Relaxed structures from a DFT study of an O vacancy holding one H in amorphous In-Ga-Zn oxide (In:Ga:Zn = 4:2:3)

They can include metastable forms and reference structures, such as a clean host or a free molecule. Learned potentials proposed many of the starting structures, and made any amorphous part.

A periodic cell (Ga16HIn32O95Zn24, charge +1), relaxed in r2SCAN:
168
Lattice="12.8314 0 0 0 12.8314 0 0 0 12.8314" pbc="T T T"
Zn 0.678 1.516 0.101
In 6.718 1.679 0.219
O 4.795 2.651 0.168
Zn 7.363 9.346 0.202
O 0.755 12.32 0.158
O 12.395 4.479 0.355
O 2.177 9.402 0.418
O 5.448 10.077 0.434
O 9.493 12.568 0.399
O 8.584 2.637 0.7
Zn 3.983 8.82 0.693
O 6.292 5.579 0.807
Zn 8.375 6.075 0.827
O 5.707 0.072 0.979
O 2.007 2.292 1.1
In 1.753 4.357 1.11
O 2.032 6.478 1.063
O 7.867 7.848 1.249
In 3.724 1.065 1.3
In 10.313 1.579 1.529
Zn 5.263 4.066 1.509
O 11.848 7.137 1.463
Zn 11.385 9.101 1.639
In 1.6 10.98 1.617
O 7.71 10.572 1.795
O 3.512 11.782 2.128
O 9.114 4.976 2.222
In 11.365 5.002 2.269
Zn 6.394 7.015 2.32
O 4.662 7.81 2.281
In 5.741 11.163 2.285
O 11.261 12.65 2.337
O 6.499 2.855 2.449
In 9.37 11.616 2.358
O 3.631 4.412 2.535
Zn 3.495 6.311 2.471
O 0.353 9.467 2.593
Ga 8.285 3.266 2.728
In 0.814 7.356 2.687
O 11.14 2.997 2.852
Zn 8.192 8.871 2.931
O 0.616 5.132 2.984
O 10.053 9.62 2.992
O 8.85 1.483 3.279
O 3.984 1.454 3.368
O 1.166 11.964 3.505
Zn 5.921 1.451 3.736
O 7.714 7.077 3.83
O 6.122 9.587 3.779
Ga 12.314 12.65 3.801
O 10.849 6.196 3.949
O 2.59 7.298 3.971
Zn 3.572 3.195 4.112
Ga 9.057 5.831 4.103
O 5.636 12.32 4.095
In 3.37 12.335 4.209
In 4.363 8.518 4.278
O 8.682 11.716 4.364
O 1.724 2.771 4.47
O 8.758 3.991 4.466
Ga 0.792 4.32 4.608
In 0.622 10.062 4.633
O 2.969 10.166 4.756
In 10.585 2.71 4.888
O 0.173 7.894 4.859
Zn 10.013 10.144 4.968
O 11.672 11.284 4.955
Ga 8.318 0.62 5.094
O 12.376 1.129 5.097
O 5.342 6.948 5.213
In 6.807 10.859 5.33
O 6.923 1.982 5.372
O 12.057 4.04 5.524
Ga 1.243 1.559 5.756
In 11.292 7.037 5.815
Zn 5.083 5.214 5.935
O 2.424 0.168 5.982
O 9.835 1.116 6.021
O 4.333 3.38 5.997
O 1.731 5.139 6.013
O 9.2 6.568 6.019
In 1.796 7.184 6.007
O 8.243 9.35 6.01
Zn 7.809 3.612 6.137
In 7.212 7.407 6.076
Zn 11.245 12.646 6.414
O 5.112 10.477 6.515
O 7.391 12.513 6.534
O 11.05 9.028 6.555
Ga 3.266 10.024 6.631
O 6.903 5.225 6.703
O 1.071 10.276 6.704
O 3.417 8.182 6.819
Zn 5.68 2.036 6.913
O 9.623 3.59 7.02
O 1.202 2.461 7.399
In 2.84 4.019 7.509
In 12.439 3.996 7.563
Zn 9.479 5.467 7.584
Zn 9.423 9.415 7.628
Zn 1.674 12.069 7.602
O 11.46 5.906 7.671
Ga 12.581 9.35 7.653
O 4.353 5.522 7.836
O 0.644 7.755 7.771
O 10.086 11.512 7.781
O 12.575 12.703 7.899
Ga 8.39 12.181 8.023
Ga 4.34 7.329 8.249
O 6.162 7.747 8.251
O 3.191 10.905 8.26
In 5.304 11.45 8.341
O 6.712 2.911 8.4
O 5.247 0.746 8.48
In 9.573 2.518 8.729
O 7.297 10.881 8.711
O 1.22 4.828 8.814
In 6.364 4.98 8.78
O 11.706 2.519 8.855
O 8.418 0.839 9.112
O 2.101 0.485 9.242
Ga 0.324 1.332 9.152
O 8.45 5.216 9.174
O 11.841 9.894 9.246
Ga 11.459 11.722 9.182
In 0.048 6.521 9.29
O 9.059 8.526 9.29
O 3.535 3.163 9.371
Ga 3.776 1.347 9.585
O 3.272 7.652 9.702
Ga 6.777 1.548 9.754
In 6.979 9.085 9.817
Zn 3.229 9.569 9.847
O 5.087 10.325 10.224
Zn 1.871 3.801 10.351
O 12.511 12.74 10.44
O 11.699 5.294 10.54
In 9.026 6.628 10.517
O 1.616 10.22 10.569
O 10.209 11.645 10.649
O 5.472 5.153 10.673
O 9.833 2.774 10.769
O 0.746 2.34 10.856
In 10.201 9.547 10.901
In 1.65 12.158 11.024
O 6.773 0.179 11.221
O 7.005 2.787 11.212
O 0.685 7.382 11.219
O 7.18 7.468 11.214
In 11.75 3.317 11.32
Zn 4.463 3.658 11.343
H 3.764 0.682 11.534
O 8.096 10.132 11.468
Zn 8.48 12.078 11.526
In 2.66 6.748 11.637
O 10.44 7.654 11.603
Ga 8.582 3.532 11.825
O 2.678 4.646 11.885
Zn 0.658 9.297 11.948
In 5.34 11.616 11.905
Ga 5.89 6.397 11.963
O 9.075 5.233 12.12
O 3.459 12.753 12.13
In 11.952 6.423 12.325
O 4.438 7.423 12.291
In 11.466 12.225 12.37
O 11.702 10.018 12.646
O 11.618 1.599 12.726

A periodic cell (Ga16HIn32O95Zn24, charge +1), relaxed in HSE06:
168
Lattice="12.8314 0 0 0 12.8314 0 0 0 12.8314" pbc="T T T"
Zn 0.669 1.49 0.16
In 6.716 1.684 0.192
O 4.812 2.662 0.175
Zn 7.348 9.351 0.201
O 0.747 12.306 0.167
O 12.384 4.484 0.381
O 2.179 9.418 0.437
O 5.44 10.112 0.421
O 9.517 12.545 0.406
O 8.581 2.619 0.681
Zn 3.99 8.829 0.68
O 6.281 5.596 0.808
Zn 8.351 6.048 0.842
O 5.709 0.094 0.98
O 2.02 2.306 1.094
In 1.755 4.363 1.108
O 2.004 6.469 1.068
O 7.866 7.845 1.242
In 3.739 1.085 1.31
In 10.296 1.562 1.537
Zn 5.272 4.072 1.518
O 11.846 7.128 1.458
Zn 11.403 9.098 1.639
In 1.61 10.979 1.629
O 7.706 10.577 1.793
O 3.507 11.803 2.136
O 9.115 4.965 2.232
In 11.362 4.997 2.283
Zn 6.39 7.034 2.319
O 4.655 7.817 2.283
In 5.748 11.179 2.276
In 9.369 11.604 2.356
O 11.24 12.655 2.367
O 6.509 2.884 2.469
O 3.632 4.431 2.525
Zn 3.47 6.33 2.461
O 0.366 9.447 2.606
Ga 8.293 3.264 2.744
In 0.802 7.343 2.699
O 11.108 2.995 2.848
Zn 8.211 8.862 2.912
O 0.603 5.133 2.994
O 10.057 9.625 2.98
O 8.829 1.477 3.264
O 3.994 1.458 3.369
O 1.156 11.938 3.5
Zn 5.934 1.46 3.732
O 7.723 7.073 3.829
O 6.098 9.608 3.771
Ga 12.312 12.63 3.811
O 10.848 6.181 3.964
O 2.579 7.316 3.974
Zn 3.564 3.202 4.098
Ga 9.057 5.824 4.118
O 5.635 12.322 4.082
In 3.387 12.333 4.204
In 4.361 8.522 4.265
O 8.678 11.712 4.346
O 1.718 2.779 4.447
O 8.776 3.985 4.48
Ga 0.794 4.325 4.616
In 0.628 10.051 4.633
O 2.98 10.165 4.756
In 10.597 2.709 4.879
O 0.165 7.883 4.875
Zn 10.012 10.15 4.961
O 11.68 11.269 4.964
Ga 8.329 0.614 5.087
O 12.395 1.115 5.092
O 5.349 6.983 5.226
In 6.801 10.858 5.321
O 6.928 1.969 5.381
O 12.066 4.015 5.532
Ga 1.258 1.566 5.736
In 11.287 7.024 5.828
Zn 5.089 5.24 5.948
O 2.424 0.163 5.955
O 9.856 1.118 5.983
O 4.328 3.405 5.982
O 1.741 5.153 6.002
O 9.199 6.562 6.026
In 1.79 7.19 6.01
O 8.232 9.348 6.006
Zn 7.81 3.605 6.148
In 7.219 7.409 6.076
Zn 11.262 12.65 6.42
O 5.114 10.504 6.514
O 7.423 12.492 6.512
O 11.044 9.008 6.557
Ga 3.28 10.02 6.622
O 6.902 5.231 6.706
O 1.067 10.257 6.692
O 3.399 8.182 6.829
Zn 5.66 2.045 6.907
O 9.593 3.571 7.061
O 1.235 2.479 7.36
In 2.848 4.024 7.498
In 12.467 3.979 7.559
Zn 9.48 5.452 7.598
Ga 12.578 9.337 7.641
Zn 9.421 9.409 7.622
Zn 1.682 12.074 7.593
O 11.467 5.876 7.667
O 4.359 5.533 7.844
O 0.627 7.737 7.777
O 10.085 11.523 7.79
O 12.582 12.682 7.912
Ga 8.386 12.18 8.021
Ga 4.347 7.339 8.248
O 6.151 7.795 8.246
O 3.189 10.902 8.243
In 5.292 11.46 8.339
O 6.661 2.916 8.405
O 5.241 0.737 8.456
In 9.625 2.475 8.738
O 7.279 10.905 8.72
O 11.727 2.478 8.795
O 1.224 4.829 8.794
In 6.358 4.967 8.781
O 8.408 0.854 9.09
Ga 0.319 1.306 9.179
O 8.414 5.287 9.174
O 11.844 9.885 9.233
Ga 11.465 11.704 9.183
O 2.094 0.49 9.255
O 3.515 3.161 9.345
In 0.045 6.5 9.286
O 9.041 8.547 9.295
Ga 3.792 1.35 9.606
Ga 6.765 1.549 9.743
O 3.294 7.664 9.71
In 6.973 9.111 9.809
Zn 3.227 9.581 9.841
O 5.083 10.358 10.225
Zn 1.861 3.782 10.329
In 8.966 6.661 10.539
O 12.51 12.724 10.451
O 11.782 5.263 10.571
O 1.637 10.247 10.594
O 5.481 5.144 10.679
O 10.222 11.628 10.652
O 9.877 2.813 10.758
O 0.722 2.338 10.857
In 10.206 9.537 10.893
In 1.654 12.175 11.035
O 6.79 0.171 11.231
O 7.034 2.772 11.198
O 0.695 7.38 11.215
O 7.136 7.501 11.218
Zn 4.448 3.649 11.331
In 11.771 3.319 11.382
O 10.469 7.631 11.538
O 8.117 10.112 11.47
Zn 8.487 12.051 11.543
H 3.749 0.685 11.569
In 2.655 6.733 11.61
Ga 8.597 3.525 11.814
O 2.656 4.647 11.869
In 5.323 11.648 11.896
Ga 5.872 6.397 11.962
Zn 0.678 9.299 11.951
O 9.032 5.24 12.107
O 3.446 12.763 12.159
In 11.968 6.427 12.324
O 4.406 7.394 12.31
In 11.469 12.21 12.366
O 11.702 10.011 12.639
O 11.616 1.587 12.754

A periodic cell (Ga16HIn32O95Zn24, charge +1), relaxed in r2SCAN:
168
Lattice="12.8314 0 0 0 12.8314 0 0 0 12.8314" pbc="T T T"
Zn 0.702 1.543 0.098
O 4.805 2.777 0.144
Zn 7.303 9.454 0.17
O 0.79 12.357 0.191
In 6.741 1.801 0.275
O 5.42 10.285 0.301
O 12.37 4.52 0.411
O 2.177 9.471 0.392
O 9.573 12.594 0.449
Zn 4.024 8.981 0.642
O 8.637 2.723 0.696
O 6.294 5.657 0.793
Zn 8.373 6.173 0.824
O 5.603 0.211 0.947
O 1.992 2.379 1.095
In 1.725 4.442 1.148
O 1.982 6.566 1.097
In 3.694 1.163 1.183
O 7.829 7.948 1.227
Zn 5.252 4.161 1.518
O 11.803 7.174 1.468
In 10.332 1.616 1.566
In 1.58 10.995 1.647
Zn 11.359 9.134 1.659
O 7.681 10.691 1.743
O 3.466 11.873 2.067
O 9.1 5.069 2.223
In 5.709 11.278 2.204
In 11.334 5.066 2.305
Zn 6.378 7.083 2.304
O 4.656 7.924 2.256
O 6.516 2.921 2.394
Zn 3.486 6.425 2.436
In 9.377 11.656 2.37
O 11.276 12.7 2.389
O 3.62 4.515 2.527
O 0.33 9.494 2.62
Ga 8.306 3.337 2.718
In 0.782 7.395 2.735
O 11.1 3.065 2.893
Zn 8.104 8.969 2.928
O 0.59 5.193 3.022
O 10.009 9.657 2.989
O 3.966 1.536 3.3
O 8.825 1.532 3.253
O 1.156 11.979 3.522
Zn 5.893 1.515 3.687
O 6.139 9.668 3.723
O 7.676 7.14 3.835
Ga 12.318 12.689 3.851
O 10.823 6.25 3.994
O 2.603 7.356 3.99
O 5.603 12.375 4.05
Zn 3.543 3.258 4.087
Ga 9.02 5.91 4.124
In 3.355 12.419 4.168
In 4.387 8.587 4.264
O 1.695 2.826 4.445
O 8.669 11.767 4.351
O 8.737 4.059 4.463
Ga 0.783 4.379 4.645
In 0.626 10.095 4.665
O 2.994 10.217 4.769
In 10.566 2.778 4.933
O 0.17 7.913 4.887
Zn 10 10.176 4.965
O 11.664 11.313 4.985
Ga 8.315 0.678 5.066
O 12.369 1.182 5.133
O 6.91 2.025 5.31
O 5.328 7.023 5.259
In 6.799 10.927 5.3
O 12.05 4.088 5.569
Ga 1.246 1.621 5.751
O 2.34 0.174 5.923
In 11.286 7.053 5.869
O 9.834 1.146 6.004
O 4.289 3.478 5.962
Zn 5.058 5.28 5.951
In 1.812 7.214 6.024
O 8.242 9.416 5.997
Zn 7.738 3.633 6.101
O 1.697 5.168 6.081
O 9.166 6.616 6.057
In 7.187 7.477 6.146
Zn 11.246 12.69 6.437
O 5.171 10.457 6.53
O 7.413 12.569 6.517
O 11.047 9.052 6.567
Ga 3.328 10.047 6.636
O 6.87 5.231 6.74
O 1.063 10.291 6.723
Zn 5.574 1.917 6.8
O 3.401 8.207 6.885
O 9.538 3.592 7.015
H 4.75 0.552 7.068
O 1.283 2.514 7.402
In 2.885 3.996 7.575
In 12.527 4.048 7.589
Zn 9.439 5.462 7.584
Zn 9.419 9.473 7.609
Zn 1.675 12.103 7.578
O 11.435 5.9 7.724
Ga 12.577 9.372 7.664
O 0.609 7.757 7.775
O 10.089 11.564 7.801
O 4.344 5.511 7.903
O 12.581 12.736 7.929
Ga 8.399 12.258 8.02
O 6.154 7.823 8.23
O 3.211 10.989 8.222
In 5.281 11.686 8.243
Ga 4.354 7.341 8.294
O 6.443 2.773 8.395
In 9.64 2.552 8.742
O 7.245 11.043 8.735
O 11.752 2.538 8.825
O 1.298 4.864 8.85
In 6.338 4.852 8.794
O 8.424 0.924 9.105
Ga 0.321 1.329 9.221
O 8.419 5.182 9.194
O 8.994 8.59 9.249
Ga 11.472 11.749 9.201
O 2.072 0.489 9.27
In 0.054 6.551 9.319
O 11.835 9.92 9.252
O 5.232 0.511 9.633
O 3.545 3.056 9.712
O 3.294 7.713 9.741
In 6.93 9.22 9.784
Zn 3.284 9.646 9.827
Ga 6.818 1.579 9.873
Ga 3.594 1.258 9.985
O 5.085 10.423 10.187
Zn 1.821 3.881 10.442
In 8.93 6.703 10.465
O 1.617 10.216 10.531
O 12.536 12.746 10.481
O 11.832 5.255 10.579
O 5.456 5.274 10.653
O 10.242 11.677 10.67
O 9.861 2.832 10.782
O 0.747 2.361 10.892
In 10.195 9.573 10.866
In 1.674 12.125 11.08
O 7.008 2.93 11.202
O 0.663 7.43 11.237
O 7.145 7.585 11.197
In 11.76 3.334 11.408
Zn 4.441 3.849 11.413
O 10.5 7.647 11.42
O 7.009 0.323 11.482
O 8.147 10.156 11.451
Zn 8.555 12.071 11.632
O 3.468 0.306 11.701
In 2.638 6.864 11.68
In 5.313 11.889 11.738
Ga 8.604 3.621 11.819
O 2.634 4.765 11.94
Zn 0.642 9.332 11.936
Ga 5.886 6.497 11.957
O 9.074 5.337 12.104
In 11.926 6.449 12.332
O 4.425 7.484 12.348
In 11.499 12.241 12.397
O 11.705 10.035 12.661
O 11.637 1.622 12.764

A periodic cell (Ga16HIn32O95Zn24, charge +1), relaxed in HSE06:
168
Lattice="12.8314 0 0 0 12.8314 0 0 0 12.8314" pbc="T T T"
Zn 0.696 1.528 0.126
O 4.816 2.779 0.141
Zn 7.296 9.458 0.174
O 0.784 12.348 0.196
In 6.74 1.799 0.259
O 5.408 10.303 0.31
O 12.359 4.535 0.424
O 2.176 9.489 0.417
O 9.592 12.579 0.454
Zn 4.021 8.977 0.638
O 8.635 2.705 0.679
O 6.284 5.671 0.793
Zn 8.355 6.154 0.836
O 5.599 0.227 0.953
O 2.005 2.392 1.075
In 1.726 4.45 1.144
O 1.962 6.561 1.102
In 3.708 1.185 1.204
O 7.826 7.948 1.229
Zn 5.26 4.16 1.517
O 11.804 7.169 1.465
In 10.323 1.606 1.571
Zn 11.37 9.132 1.663
O 7.677 10.707 1.738
In 1.584 11.002 1.66
O 3.455 11.902 2.076
O 9.102 5.058 2.23
In 5.716 11.293 2.202
In 11.331 5.067 2.313
Zn 6.376 7.092 2.302
O 4.653 7.925 2.263
O 6.528 2.93 2.393
Zn 3.462 6.438 2.434
In 9.374 11.651 2.369
O 11.257 12.706 2.415
O 3.622 4.527 2.515
O 0.34 9.482 2.631
Ga 8.313 3.332 2.724
In 0.776 7.39 2.741
O 11.08 3.068 2.884
Zn 8.105 8.97 2.921
O 0.58 5.197 3.024
O 10.005 9.666 2.981
O 8.816 1.53 3.237
O 3.976 1.543 3.307
O 1.146 11.955 3.527
Zn 5.906 1.518 3.682
O 6.133 9.683 3.72
O 7.68 7.13 3.836
Ga 12.315 12.673 3.86
O 10.821 6.234 4.007
O 2.594 7.378 3.992
O 5.598 12.372 4.041
Zn 3.539 3.269 4.077
Ga 9.019 5.902 4.135
In 3.368 12.419 4.168
In 4.391 8.59 4.254
O 8.659 11.77 4.335
O 1.692 2.839 4.423
O 8.752 4.051 4.47
Ga 0.784 4.387 4.645
In 0.622 10.087 4.665
O 3.014 10.217 4.773
In 10.579 2.781 4.918
O 0.161 7.908 4.897
Zn 9.991 10.183 4.96
O 11.663 11.303 4.992
Ga 8.325 0.677 5.061
O 12.39 1.168 5.131
O 6.92 2.018 5.31
O 5.336 7.054 5.274
In 6.796 10.931 5.298
O 12.062 4.061 5.57
Ga 1.262 1.632 5.729
O 2.348 0.179 5.904
In 11.279 7.045 5.874
O 9.854 1.155 5.968
O 4.286 3.498 5.954
Zn 5.07 5.299 5.965
In 1.805 7.232 6.024
O 8.238 9.416 5.994
Zn 7.752 3.627 6.111
O 1.708 5.194 6.056
O 9.163 6.611 6.064
In 7.194 7.48 6.148
Zn 11.259 12.697 6.444
O 5.185 10.472 6.538
O 7.439 12.559 6.504
O 11.042 9.031 6.572
Ga 3.354 10.044 6.628
O 6.872 5.231 6.744
O 1.051 10.279 6.712
Zn 5.571 1.929 6.798
O 3.387 8.209 6.896
H 4.768 0.531 7.061
O 9.527 3.581 7.052
O 1.316 2.543 7.359
In 2.88 4.023 7.544
In 12.538 4.026 7.581
Zn 9.444 5.454 7.599
Zn 9.419 9.466 7.609
Zn 1.674 12.102 7.561
O 11.45 5.876 7.711
Ga 12.574 9.36 7.657
O 0.601 7.748 7.783
O 10.086 11.572 7.809
O 4.347 5.514 7.911
O 12.581 12.717 7.947
Ga 8.395 12.256 8.021
O 6.151 7.849 8.224
O 3.211 10.988 8.205
Ga 4.362 7.346 8.289
In 5.275 11.685 8.252
O 6.431 2.782 8.399
In 9.672 2.521 8.749
O 7.234 11.053 8.736
O 11.765 2.5 8.772
In 6.343 4.849 8.795
O 1.296 4.858 8.83
O 8.421 0.93 9.096
O 8.394 5.245 9.196
O 11.83 9.908 9.242
Ga 11.469 11.728 9.204
O 2.056 0.493 9.28
Ga 0.298 1.302 9.255
In 0.054 6.531 9.309
O 8.984 8.605 9.261
O 5.228 0.519 9.617
O 3.535 3.043 9.727
O 3.317 7.716 9.744
In 6.929 9.234 9.779
Zn 3.283 9.65 9.817
Ga 6.813 1.577 9.862
Ga 3.588 1.249 9.979
O 5.087 10.438 10.19
Zn 1.811 3.863 10.423
In 8.893 6.727 10.49
O 12.533 12.725 10.495
O 11.882 5.25 10.601
O 1.638 10.229 10.555
O 5.474 5.261 10.66
O 10.249 11.661 10.677
O 9.893 2.876 10.768
O 0.713 2.363 10.895
In 10.192 9.565 10.867
In 1.674 12.129 11.09
O 7.03 2.904 11.196
O 0.671 7.428 11.23
O 7.111 7.606 11.199
Zn 4.421 3.849 11.405
O 10.498 7.638 11.409
O 6.996 0.303 11.483
In 11.766 3.35 11.46
O 8.153 10.145 11.455
Zn 8.552 12.057 11.647
O 3.47 0.289 11.685
In 2.635 6.849 11.652
In 5.303 11.889 11.742
Ga 8.611 3.613 11.811
O 2.611 4.769 11.926
Zn 0.659 9.331 11.946
Ga 5.87 6.498 11.955
O 9.035 5.338 12.097
In 11.937 6.465 12.329
O 4.398 7.461 12.359
In 11.499 12.228 12.395
O 11.708 10.034 12.661
O 11.633 1.618 12.784

A periodic cell (Ga16HIn32O95Zn24, charge +1), relaxed in r2SCAN:
168
Lattice="12.8314 0 0 0 12.8314 0 0 0 12.8314" pbc="T T T"
O 11.657 1.565 0.014
O 4.798 2.715 0.102
In 6.729 1.766 0.243
Zn 7.298 9.245 0.183
O 0.768 12.302 0.268
O 12.388 4.44 0.43
O 2.184 9.339 0.422
O 5.465 10.102 0.387
O 9.64 12.527 0.532
Zn 0.575 1.4 0.637
O 8.637 2.627 0.685
Zn 4.014 8.841 0.679
O 6.299 5.573 0.803
Zn 8.364 6.02 0.843
O 5.726 0.129 0.97
In 3.731 1.044 1.127
In 1.739 4.378 1.109
O 1.983 6.492 1.074
O 2.028 2.32 1.162
O 7.889 7.814 1.274
Zn 5.228 4.085 1.485
O 11.794 7.109 1.456
In 10.293 1.565 1.618
Zn 11.37 9.081 1.638
In 1.631 10.909 1.638
O 7.763 10.623 1.693
O 3.536 11.741 2.085
In 5.791 11.196 2.233
O 9.099 4.946 2.26
In 11.346 4.982 2.311
Zn 6.398 6.99 2.335
O 4.678 7.817 2.265
O 6.5 2.862 2.381
In 9.425 11.584 2.445
O 3.607 4.451 2.497
Zn 3.465 6.352 2.465
O 11.283 12.69 2.459
O 0.331 9.447 2.601
In 0.768 7.338 2.706
Ga 8.267 3.263 2.786
O 11.118 2.987 2.942
Zn 8.164 8.888 2.917
O 0.597 5.131 3.009
O 10.048 9.585 3.03
O 3.973 1.45 3.254
O 8.791 1.464 3.284
O 1.168 11.949 3.496
Zn 5.901 1.436 3.65
O 6.2 9.591 3.705
O 7.718 7.049 3.838
Ga 12.341 12.655 3.899
Zn 3.501 3.172 4.017
O 10.848 6.169 3.992
O 2.574 7.343 3.954
O 5.626 12.308 4.067
In 3.356 12.36 4.147
Ga 9.057 5.806 4.154
In 4.372 8.581 4.227
O 1.664 2.742 4.436
O 8.68 11.701 4.403
O 8.71 3.978 4.528
Ga 0.756 4.304 4.628
In 0.624 10.05 4.632
O 2.984 10.175 4.725
O 0.14 7.88 4.864
In 10.543 2.732 4.988
Zn 10.038 10.121 5.002
O 11.685 11.277 5.019
Ga 8.281 0.621 5.109
O 12.351 1.135 5.189
O 5.307 7.027 5.191
O 6.882 1.976 5.3
In 6.797 10.852 5.311
O 12.037 4.049 5.586
Ga 1.243 1.562 5.774
O 2.355 0.122 5.91
O 4.255 3.472 5.877
Zn 5.017 5.285 5.885
In 11.296 7.015 5.876
O 1.721 5.127 5.997
O 9.211 6.56 6.049
In 1.78 7.165 5.988
In 7.215 7.413 6
O 8.214 9.343 6.023
O 9.794 1.101 6.055
Zn 7.698 3.601 6.221
O 5.135 10.336 6.487
O 7.362 12.496 6.542
Zn 11.251 12.669 6.489
O 6.857 5.324 6.618
O 11.017 9.044 6.567
Ga 3.248 9.992 6.602
Zn 5.486 2.012 6.678
O 1.094 10.238 6.683
O 3.353 8.164 6.851
O 9.51 3.55 7.082
O 1.257 2.46 7.414
In 2.849 4.012 7.518
In 12.455 3.992 7.619
Zn 9.449 5.431 7.612
Zn 9.386 9.415 7.624
Ga 12.58 9.364 7.631
Zn 1.761 12.096 7.625
O 11.414 5.871 7.742
O 0.556 7.721 7.732
O 4.68 0.645 7.756
O 4.278 5.563 7.807
O 10.061 11.637 7.885
O 12.658 12.649 7.931
Ga 8.331 12.255 8.074
O 6.465 3.09 8.163
O 3.197 10.867 8.225
In 5.274 11.512 8.216
Ga 4.232 7.355 8.304
O 6.077 7.658 8.395
O 11.688 2.372 8.676
In 6.304 5.194 8.703
In 9.6 2.402 8.755
O 1.247 4.872 8.771
O 7.231 10.966 8.776
O 8.109 0.961 9.125
Ga 0.392 1.327 9.13
O 8.374 5.24 9.184
O 11.845 9.904 9.227
Ga 11.5 11.743 9.239
O 2.215 0.506 9.284
In 0.03 6.533 9.317
O 8.979 8.54 9.258
Ga 3.943 1.319 9.359
O 3.514 3.136 9.445
Ga 6.463 1.951 9.628
O 3.178 7.714 9.75
In 6.923 9.123 9.831
Zn 3.187 9.645 9.864
O 5.06 10.396 10.199
Zn 1.826 3.844 10.335
In 8.942 6.654 10.519
O 12.551 12.752 10.483
H 7.306 0.102 10.588
O 5.465 5.158 10.645
O 11.898 5.165 10.595
O 1.63 10.368 10.639
O 0.744 2.349 10.731
O 10.236 11.62 10.716
O 9.941 2.749 10.773
In 10.256 9.507 10.827
In 1.738 12.325 11.121
O 7.09 2.792 11.213
O 0.651 7.421 11.232
Zn 4.382 3.713 11.306
O 7.137 7.493 11.266
In 11.841 3.233 11.441
O 10.569 7.574 11.354
O 8.192 9.956 11.492
O 7.016 12.777 11.509
In 2.607 6.802 11.686
Ga 8.678 3.519 11.812
O 2.623 4.685 11.882
Zn 0.668 9.339 11.924
In 5.189 11.677 11.89
O 3.528 0.082 11.999
Ga 5.861 6.37 11.961
Zn 8.602 11.746 11.979
O 9.127 5.245 12.12
In 11.953 6.374 12.328
O 4.42 7.396 12.315
In 11.538 12.191 12.371
O 11.703 9.977 12.657
